Relaxed structures from a DFT study of atomic H adsorbed on Al/Ni-terminated NiAl(110) precovered with 3.7 (Cp) per nm²

They can include metastable forms and reference structures, such as a clean host or a free molecule. Learned potentials proposed many of the starting structures, and made any amorphous part.

A slab (Al56C30H31Ni56), relaxed in rev-vdW-DF2 with the first 56 atoms held:
173
Lattice="14.112 0 0 -4.704 11.6418 0 0 0 22.5" pbc="T T F"
Ni 0 0 6
Ni 7.056 0 6
Al 4.704 0.832 6
Al 11.76 0.832 6
Ni 2.352 1.663 6
Ni 9.408 1.663 6
Al 0 2.495 6
Al 7.056 2.495 6
Ni 4.704 3.326 6
Ni 11.76 3.326 6
Al 2.352 4.158 6
Al 9.408 4.158 6
Ni 0 4.989 6
Ni 7.056 4.989 6
Al -2.352 5.821 6
Al 4.704 5.821 6
Ni 2.352 6.652 6
Ni 9.408 6.652 6
Al 0 7.484 6
Al 7.056 7.484 6
Ni -2.352 8.316 6
Ni 4.704 8.316 6
Al 2.352 9.147 6
Al 9.408 9.147 6
Ni 0 9.979 6
Ni 7.056 9.979 6
Al -2.352 10.81 6
Al 4.704 10.81 6
Ni 3.528 0 8.037
Ni 10.584 0 8.037
Al 1.176 0.832 8.037
Al 8.232 0.832 8.037
Ni 5.88 1.663 8.037
Ni 12.936 1.663 8.037
Al 3.528 2.495 8.037
Al 10.584 2.495 8.037
Ni 1.176 3.326 8.037
Ni 8.232 3.326 8.037
Al -1.176 4.158 8.037
Al 5.88 4.158 8.037
Ni 3.528 4.989 8.037
Ni 10.584 4.989 8.037
Al 1.176 5.821 8.037
Al 8.232 5.821 8.037
Ni -1.176 6.652 8.037
Ni 5.88 6.652 8.037
Al 3.528 7.484 8.037
Al 10.584 7.484 8.037
Ni 1.176 8.316 8.037
Ni 8.232 8.316 8.037
Al -1.176 9.147 8.037
Al 5.88 9.147 8.037
Ni -3.528 9.979 8.037
Ni 3.528 9.979 8.037
Al 1.176 10.81 8.037
Al 8.232 10.81 8.037
Al 11.772 0.785 10.049
Al 0.026 2.478 10.034
Ni 11.764 3.298 9.998
Al 9.438 4.142 9.979
Al 4.76 5.806 10.043
Al 11.762 5.778 10.028
Al 9.455 9.14 10.048
Al -2.354 10.762 10.045
Al 4.75 10.793 10.037
Al 4.75 0.811 10.053
Ni 2.37 1.629 10.067
Ni 9.428 1.637 10.085
Al 7.078 2.462 10.061
Ni 4.729 3.291 10.119
Al 2.354 4.102 10.06
Ni 0.023 4.956 10.078
Ni 7.104 4.965 10.116
Ni 2.377 6.62 10.064
Ni 9.411 6.631 10.094
Al 0.024 7.45 10.052
Al 7.055 7.453 10.056
Ni -2.338 8.277 10.109
Ni 4.719 8.292 10.098
Al 2.345 9.092 10.054
Ni 0.018 9.944 10.11
Ni 7.084 9.961 10.074
Ni -4.683 11.619 10.086
Ni 2.367 11.605 10.068
Ni 12.979 1.633 11.909
Ni 8.36 3.336 11.917
Ni 3.587 4.961 11.877
Ni -1.185 6.575 11.919
Ni 8.272 8.311 11.896
Ni 3.572 9.931 11.873
Ni -1.159 11.595 11.888
Ni 5.934 1.648 12.038
Ni 1.132 3.259 12.045
Ni 10.559 4.902 11.975
Ni 1.161 8.238 12.044
Al 10.682 2.427 12.092
Al -1.216 4.117 12.121
Ni 5.912 6.615 12.067
Ni -3.465 9.919 12.084
Ni 5.893 11.589 12.056
Al 1.225 0.786 12.172
Al 8.249 0.768 12.155
Al 3.552 2.436 12.196
Al 5.956 4.129 12.192
Al 1.231 5.755 12.161
Al 8.262 5.814 12.219
Al 3.554 7.427 12.212
Al 10.612 7.374 12.182
Al -1.16 9.093 12.193
Al 5.955 9.114 12.2
Al 1.225 10.751 12.201
Al 8.276 10.795 12.207
H 9.628 3.837 12.935
H 10.164 0.043 13.94
H 5.939 1.952 13.861
H 0.829 3.4 13.941
H 0.84 8.294 13.89
C 6.49 0.982 14
H 5.81 6.818 13.998
C 1.594 7.476 14.027
C 1.6 2.611 14.094
C 6.466 5.931 14.137
C 6.272 10.942 14.103
C -2.915 9.534 14.242
H 3.33 3.957 14.282
H 9.224 8.539 14.332
H -3.227 10.572 14.326
C 2.977 2.934 14.388
C 10.302 8.415 14.354
H 3.308 8.806 14.439
H 0.017 11.367 14.444
H 12.623 0.722 14.536
C 7.849 6.022 14.528
H 8.403 6.952 14.543
C 2.932 7.786 14.484
C 1.102 11.444 14.478
C 7.817 0.941 14.564
H 8.514 1.781 14.555
C 5.99 4.663 14.614
H 0.27 5.738 14.588
C 1.252 6.207 14.623
H 5.041 9.136 14.631
C 6.008 9.629 14.64
C 7.552 11.343 14.625
H 4.942 4.401 14.687
C -1.616 9.06 14.651
H 0.346 0.906 14.832
C 1.323 1.373 14.755
C 11.045 7.292 14.801
H -0.764 9.693 14.888
H 10.657 6.293 14.979
C -1.736 7.704 15.004
C 3.481 1.941 15.265
C 7.042 4.041 15.328
C 8.173 4.857 15.265
C 3.336 6.774 15.386
H -0.937 7.085 15.398
C 1.974 10.762 15.36
C 3.195 11.446 15.402
C 2.478 0.987 15.471
C 2.315 5.818 15.466
C 7.079 9.28 15.487
C 8.016 10.329 15.485
H 4.477 1.919 15.701
H 9.145 4.633 15.701
H 6.976 3.086 15.844
H 4.276 6.747 15.934
H 1.733 9.858 15.917
H 4.063 11.161 15.993
H 2.569 0.096 16.092
H 2.325 4.928 16.091
H 7.156 8.359 16.062
H 8.943 10.351 16.057

A slab (Al56C30H31Ni56), relaxed in rev-vdW-DF2 with the first 56 atoms held:
173
Lattice="14.112 0 0 -4.704 11.6418 0 0 0 22.5" pbc="T T F"
Ni 0 0 6
Ni 7.056 0 6
Al 4.704 0.832 6
Al 11.76 0.832 6
Ni 2.352 1.663 6
Ni 9.408 1.663 6
Al 0 2.495 6
Al 7.056 2.495 6
Ni 4.704 3.326 6
Ni 11.76 3.326 6
Al 2.352 4.158 6
Al 9.408 4.158 6
Ni 0 4.989 6
Ni 7.056 4.989 6
Al -2.352 5.821 6
Al 4.704 5.821 6
Ni 2.352 6.652 6
Ni 9.408 6.652 6
Al 0 7.484 6
Al 7.056 7.484 6
Ni -2.352 8.316 6
Ni 4.704 8.316 6
Al 2.352 9.147 6
Al 9.408 9.147 6
Ni 0 9.979 6
Ni 7.056 9.979 6
Al -2.352 10.81 6
Al 4.704 10.81 6
Ni 3.528 0 8.037
Ni 10.584 0 8.037
Al 1.176 0.832 8.037
Al 8.232 0.832 8.037
Ni 5.88 1.663 8.037
Ni 12.936 1.663 8.037
Al 3.528 2.495 8.037
Al 10.584 2.495 8.037
Ni 1.176 3.326 8.037
Ni 8.232 3.326 8.037
Al -1.176 4.158 8.037
Al 5.88 4.158 8.037
Ni 3.528 4.989 8.037
Ni 10.584 4.989 8.037
Al 1.176 5.821 8.037
Al 8.232 5.821 8.037
Ni -1.176 6.652 8.037
Ni 5.88 6.652 8.037
Al 3.528 7.484 8.037
Al 10.584 7.484 8.037
Ni 1.176 8.316 8.037
Ni 8.232 8.316 8.037
Al -1.176 9.147 8.037
Al 5.88 9.147 8.037
Ni -3.528 9.979 8.037
Ni 3.528 9.979 8.037
Al 1.176 10.81 8.037
Al 8.232 10.81 8.037
Al 0.035 2.464 10.035
Al 7.077 2.463 10.047
Ni 11.775 3.307 9.994
Al 9.449 4.14 10.028
Al 4.749 5.805 10.042
Al 11.764 5.785 9.976
Al 2.345 9.094 10.049
Al -2.355 10.758 10.046
Al 4.746 10.788 10.036
Al 4.753 0.811 10.057
Al 11.759 0.792 10.056
Ni 2.377 1.634 10.072
Ni 9.429 1.628 10.071
Ni 4.722 3.292 10.104
Al 2.353 4.104 10.056
Ni 0.019 4.961 10.102
Ni 7.092 4.968 10.105
Ni 2.37 6.619 10.067
Ni 9.43 6.648 10.094
Al 0.023 7.45 10.072
Al 7.055 7.444 10.053
Ni -2.341 8.266 10.114
Ni 4.72 8.282 10.077
Al 9.449 9.144 10.051
Ni 0.018 9.94 10.117
Ni 7.078 9.954 10.071
Ni -4.693 11.616 10.107
Ni 2.37 11.606 10.072
Ni 12.967 1.62 11.91
Ni 8.308 3.314 11.917
Ni 3.573 4.952 11.88
Ni -1.248 6.538 11.914
Ni 8.258 8.306 11.895
Ni 3.567 9.922 11.882
Ni -1.153 11.586 11.885
Ni 5.959 1.653 12.036
Ni 1.165 3.256 12.05
Ni 10.667 4.985 11.974
Ni 5.876 11.589 12.046
Al 10.634 2.492 12.121
Al -1.174 4.041 12.084
Ni 5.914 6.572 12.077
Ni 1.188 8.258 12.053
Ni -3.506 9.953 12.077
Al 1.239 0.792 12.189
Al 8.258 0.771 12.152
Al 3.572 2.429 12.211
Al 5.929 4.126 12.169
Al 1.226 5.756 12.187
Al 8.327 5.768 12.168
Al 3.548 7.424 12.18
Al 10.586 7.466 12.232
Al -1.17 9.07 12.193
Al 5.92 9.101 12.177
Al 1.223 10.755 12.202
Al 8.247 10.774 12.233
H -2.14 5.514 12.941
H 10.23 0.083 13.91
H 6.064 2.009 13.915
H 0.924 3.411 13.925
H 0.889 8.37 13.868
C 6.558 1.018 14.045
C 1.549 7.47 14.012
H -3.598 10.169 13.982
C 1.675 2.596 14.072
C -3.001 9.237 14.117
C 6.319 10.961 14.089
C 6.118 5.977 14.236
C 7.479 6.431 14.304
H 5.252 6.628 14.333
H 7.738 7.484 14.254
H 12.689 0.733 14.437
C 3.041 2.889 14.449
H 3.439 3.9 14.372
H -0.055 5.955 14.424
H 0.011 11.51 14.416
C 1.098 11.496 14.447
C 1.001 6.217 14.497
C 7.633 11.349 14.539
C 7.869 0.865 14.621
H 8.652 1.623 14.62
C 2.845 7.605 14.627
H 9.462 7.818 14.592
C 10.53 7.996 14.562
H 3.398 8.54 14.617
C -1.646 9.246 14.598
H -1.02 10.13 14.621
H 0.348 0.915 14.74
C 1.341 1.349 14.698
C 6.128 4.599 14.658
C 8.292 5.351 14.738
H 5.068 9.201 14.702
C 6.036 9.694 14.706
H 5.248 4.016 14.915
H 9.369 5.374 14.887
C 7.451 4.244 14.971
C 3.473 1.873 15.337
C -2.612 7.309 15.331
C 1.914 10.713 15.297
H 7.77 3.28 15.354
C 1.919 5.674 15.424
C -1.444 8.075 15.365
C 8.1 10.363 15.437
C 3.171 11.322 15.389
C 2.444 0.932 15.471
C 3.039 6.513 15.499
C 7.123 9.359 15.538
H 4.441 1.83 15.834
H 11.358 6.344 15.817
H 1.614 9.793 15.795
H -0.531 7.818 15.897
H 1.769 4.763 15.999
H 9.047 10.38 15.974
H 4.016 10.958 15.97
H 2.48 0.032 16.083
H 3.905 6.354 16.141
H 7.185 8.479 16.175

A slab (Al56C30H31Ni56), relaxed in rev-vdW-DF2 with the first 56 atoms held:
173
Lattice="14.112 0 0 -4.704 11.6418 0 0 0 22.5" pbc="T T F"
Ni 0 0 6
Ni 7.056 0 6
Al 4.704 0.832 6
Al 11.76 0.832 6
Ni 2.352 1.663 6
Ni 9.408 1.663 6
Al 0 2.495 6
Al 7.056 2.495 6
Ni 4.704 3.326 6
Ni 11.76 3.326 6
Al 2.352 4.158 6
Al 9.408 4.158 6
Ni 0 4.989 6
Ni 7.056 4.989 6
Al -2.352 5.821 6
Al 4.704 5.821 6
Ni 2.352 6.652 6
Ni 9.408 6.652 6
Al 0 7.484 6
Al 7.056 7.484 6
Ni -2.352 8.316 6
Ni 4.704 8.316 6
Al 2.352 9.147 6
Al 9.408 9.147 6
Ni 0 9.979 6
Ni 7.056 9.979 6
Al -2.352 10.81 6
Al 4.704 10.81 6
Ni 3.528 0 8.037
Ni 10.584 0 8.037
Al 1.176 0.832 8.037
Al 8.232 0.832 8.037
Ni 5.88 1.663 8.037
Ni 12.936 1.663 8.037
Al 3.528 2.495 8.037
Al 10.584 2.495 8.037
Ni 1.176 3.326 8.037
Ni 8.232 3.326 8.037
Al -1.176 4.158 8.037
Al 5.88 4.158 8.037
Ni 3.528 4.989 8.037
Ni 10.584 4.989 8.037
Al 1.176 5.821 8.037
Al 8.232 5.821 8.037
Ni -1.176 6.652 8.037
Ni 5.88 6.652 8.037
Al 3.528 7.484 8.037
Al 10.584 7.484 8.037
Ni 1.176 8.316 8.037
Ni 8.232 8.316 8.037
Al -1.176 9.147 8.037
Al 5.88 9.147 8.037
Ni -3.528 9.979 8.037
Ni 3.528 9.979 8.037
Al 1.176 10.81 8.037
Al 8.232 10.81 8.037
Al 0.023 2.482 10.035
Al 7.067 2.457 10.045
Ni 11.774 3.306 9.997
Al 2.363 4.111 10.047
Al 9.431 4.139 10.002
Al 4.758 5.81 10.046
Al 11.768 5.795 10.006
Al 0.025 7.456 10.048
Al -2.364 10.774 10.046
Al 4.746 10.787 10.036
Ni -0.001 0 10.126
Al 4.746 0.813 10.051
Al 11.76 0.8 10.058
Ni 2.368 1.636 10.072
Ni 9.417 1.619 10.072
Ni 4.729 3.297 10.115
Ni 0.03 4.959 10.077
Ni 7.091 4.969 10.098
Ni 2.377 6.625 10.066
Ni 9.41 6.64 10.082
Al 7.056 7.45 10.054
Ni -2.341 8.289 10.106
Ni 4.718 8.292 10.103
Al 2.341 9.092 10.054
Al 9.448 9.152 10.053
Ni 0.014 9.949 10.107
Ni 7.081 9.961 10.077
Ni 2.363 11.603 10.069
Ni 12.957 1.667 11.938
Ni 8.31 3.293 11.893
Ni 10.605 4.943 11.916
Ni 3.586 4.961 11.879
Ni -1.19 6.582 11.913
Ni 8.266 8.292 11.895
Ni 3.563 9.925 11.873
Ni -1.158 11.6 11.888
Ni 5.936 1.648 12.034
Ni 1.174 3.282 12.013
Ni 1.148 8.233 12.044
Ni 5.877 11.597 12.04
Al 10.619 2.497 12.108
Al -1.216 4.133 12.117
Ni 5.94 6.607 12.066
Ni -3.472 9.932 12.083
Al 1.223 0.802 12.19
Al 8.246 0.764 12.166
Al 3.562 2.439 12.195
Al 5.949 4.129 12.198
Al 8.305 5.743 12.238
Al 1.231 5.761 12.168
Al 3.562 7.421 12.215
Al 10.608 7.386 12.182
Al -1.168 9.1 12.188
Al 5.95 9.109 12.205
Al 1.221 10.748 12.203
Al 8.259 10.795 12.221
H 12.534 2.487 13.217
H 10.228 0.085 13.905
H 5.939 1.941 13.861
H 0.823 3.392 13.92
H 0.816 8.283 13.892
C 6.494 0.974 14.002
H 5.853 6.847 14.018
C 1.567 7.463 14.028
C 1.594 2.608 14.085
C 6.294 10.937 14.077
C 6.478 5.94 14.156
C -2.946 9.512 14.234
H 3.319 3.958 14.292
H 9.213 8.48 14.321
H -3.285 10.544 14.304
C 2.964 2.936 14.393
C 10.294 8.376 14.353
H 3.275 8.794 14.438
H 0.023 11.356 14.444
C 7.866 5.977 14.532
C 2.908 7.771 14.477
C 1.108 11.435 14.48
H 12.702 0.617 14.567
C 7.819 0.938 14.571
H 8.515 1.778 14.557
C 5.963 4.684 14.621
H 0.24 5.733 14.599
C 1.224 6.198 14.63
H 8.456 6.884 14.555
H 4.951 9.209 14.569
C 5.95 9.631 14.589
C 7.583 11.258 14.626
C 1.323 1.354 14.718
H 4.907 4.458 14.698
C -1.644 9.075 14.668
H 0.347 0.888 14.799
C 11.054 7.278 14.832
H -0.805 9.727 14.896
H 10.687 6.271 15.014
C -1.74 7.723 15.045
C 8.16 4.788 15.245
C 3.472 1.931 15.254
C 7 4.014 15.314
C 2.477 0.965 15.437
C 3.312 6.763 15.384
C 1.979 10.756 15.365
C 3.199 11.444 15.409
C 2.289 5.81 15.472
H -0.932 7.128 15.457
C 6.982 9.216 15.458
C 7.97 10.212 15.491
H 4.468 1.908 15.692
H 9.132 4.522 15.658
H 6.906 3.055 15.818
H 4.255 6.736 15.928
H 1.739 9.853 15.925
H 2.57 0.065 16.043
H 6.999 8.282 16.019
H 4.067 11.164 16.003
H 2.298 4.923 16.101
H 8.882 10.183 16.085

A slab (Al56C30H31Ni56), relaxed in rev-vdW-DF2 with the first 56 atoms held:
173
Lattice="14.112 0 0 -4.704 11.6418 0 0 0 22.5" pbc="T T F"
Ni 0 0 6
Ni 7.056 0 6
Al 4.704 0.832 6
Al 11.76 0.832 6
Ni 2.352 1.663 6
Ni 9.408 1.663 6
Al 0 2.495 6
Al 7.056 2.495 6
Ni 4.704 3.326 6
Ni 11.76 3.326 6
Al 2.352 4.158 6
Al 9.408 4.158 6
Ni 0 4.989 6
Ni 7.056 4.989 6
Al -2.352 5.821 6
Al 4.704 5.821 6
Ni 2.352 6.652 6
Ni 9.408 6.652 6
Al 0 7.484 6
Al 7.056 7.484 6
Ni -2.352 8.316 6
Ni 4.704 8.316 6
Al 2.352 9.147 6
Al 9.408 9.147 6
Ni 0 9.979 6
Ni 7.056 9.979 6
Al -2.352 10.81 6
Al 4.704 10.81 6
Ni 3.528 0 8.037
Ni 10.584 0 8.037
Al 1.176 0.832 8.037
Al 8.232 0.832 8.037
Ni 5.88 1.663 8.037
Ni 12.936 1.663 8.037
Al 3.528 2.495 8.037
Al 10.584 2.495 8.037
Ni 1.176 3.326 8.037
Ni 8.232 3.326 8.037
Al -1.176 4.158 8.037
Al 5.88 4.158 8.037
Ni 3.528 4.989 8.037
Ni 10.584 4.989 8.037
Al 1.176 5.821 8.037
Al 8.232 5.821 8.037
Ni -1.176 6.652 8.037
Ni 5.88 6.652 8.037
Al 3.528 7.484 8.037
Al 10.584 7.484 8.037
Ni 1.176 8.316 8.037
Ni 8.232 8.316 8.037
Al -1.176 9.147 8.037
Al 5.88 9.147 8.037
Ni -3.528 9.979 8.037
Ni 3.528 9.979 8.037
Al 1.176 10.81 8.037
Al 8.232 10.81 8.037
Al 11.794 0.81 10.004
Al 0.01 2.458 10.014
Al 7.108 2.485 10.048
Al 2.374 4.139 10.049
Al -2.32 5.807 10.039
Al -0.014 7.44 10.038
Al 7.102 7.466 10.039
Al 2.397 9.14 10.046
Al -2.331 10.793 10.036
Al 4.726 10.783 10.039
Ni -4.686 11.613 9.985
Al 4.708 0.782 10.065
Ni 2.381 1.631 10.081
Ni 9.447 1.651 10.094
Ni 4.725 3.302 10.064
Ni 11.755 3.31 10.074
Al 9.402 4.127 10.053
Ni 0.01 4.956 10.12
Ni 7.064 4.97 10.099
Al 4.684 5.775 10.056
Ni 9.435 6.636 10.074
Ni -2.34 8.281 10.089
Ni 4.722 8.284 10.071
Al 9.416 9.114 10.058
Ni 7.078 9.94 10.084
Ni 0.011 9.96 10.063
Ni 2.377 11.611 10.138
Ni 2.346 6.651 10.153
Ni 5.943 1.639 11.885
Ni 12.958 1.606 11.931
Ni 1.169 3.26 11.915
Ni 10.613 4.96 11.897
Ni 5.918 6.608 11.873
Ni 1.181 8.287 11.89
Ni -3.489 9.952 11.919
Ni 5.972 11.616 11.893
Ni 3.501 4.914 12.046
Ni 8.252 8.281 12.047
Ni 3.61 9.987 12.018
Ni -1.21 11.549 12.047
Al 1.136 0.791 12.132
Ni 8.291 3.287 12.069
Ni -1.163 6.551 12.064
Al -1.131 9.092 12.147
Al 8.296 10.813 12.134
Al 8.315 0.812 12.199
Al 3.586 2.429 12.163
Al 10.661 2.421 12.244
Al -1.153 4.04 12.174
Al 5.912 4.101 12.215
Al 1.181 5.789 12.218
Al 8.3 5.792 12.196
Al 3.574 7.444 12.22
Al 10.616 7.462 12.213
Al 5.907 9.086 12.169
Al 1.206 10.737 12.231
H 0.613 8.866 13.196
H 3.588 10.271 13.846
H 3.224 0.117 13.923
H 3.186 4.975 13.894
H 7.868 8.411 13.905
H 8.191 3.527 14.024
C 3.943 4.16 14.03
C 4.155 9.312 14.001
C 8.657 7.64 14.076
H 5.72 0.655 14.241
C 8.834 2.634 14.165
C -0.59 6.265 14.244
C -0.729 10.967 14.154
H 11.553 5.258 14.337
H -0.894 7.305 14.348
C -1.479 5.146 14.35
H 5.645 5.507 14.43
C 0.665 11.277 14.39
C 10.222 2.704 14.533
H 10.79 3.626 14.545
C 5.281 4.483 14.477
H 2.412 8.033 14.475
C 3.495 8.132 14.505
H 10.341 9.016 14.514
H 6.171 10.152 14.524
C 8.349 1.37 14.638
H 2.641 2.407 14.604
C 3.618 2.889 14.63
C 0.721 5.783 14.603
H 7.362 5.884 14.611
C 8.345 6.343 14.627
C 9.943 8.008 14.61
C 5.489 9.3 14.552
H 7.298 1.12 14.724
C -0.726 4.008 14.746
H -1.109 3.005 14.914
C 0.609 4.415 14.926
H 1.569 6.414 14.86
C -1.034 9.82 14.937
H -2.014 9.364 15.041
C 10.546 1.525 15.25
C 9.404 0.725 15.326
H 1.417 3.787 15.283
C 1.154 10.348 15.349
C 5.701 3.476 15.378
C 4.384 7.479 15.391
C 5.596 8.179 15.41
C 4.691 2.51 15.465
C 9.391 5.975 15.497
C 10.359 6.995 15.497
H 11.525 1.281 15.659
C 0.123 9.454 15.66
H 2.161 10.325 15.764
H 4.629 11.408 15.833
H 6.645 3.459 15.921
H 4.16 6.582 15.967
H 6.475 7.917 15.996
H 4.715 1.618 16.088
H 9.433 5.058 16.083
H 11.275 7 16.085
H 0.199 8.612 16.347
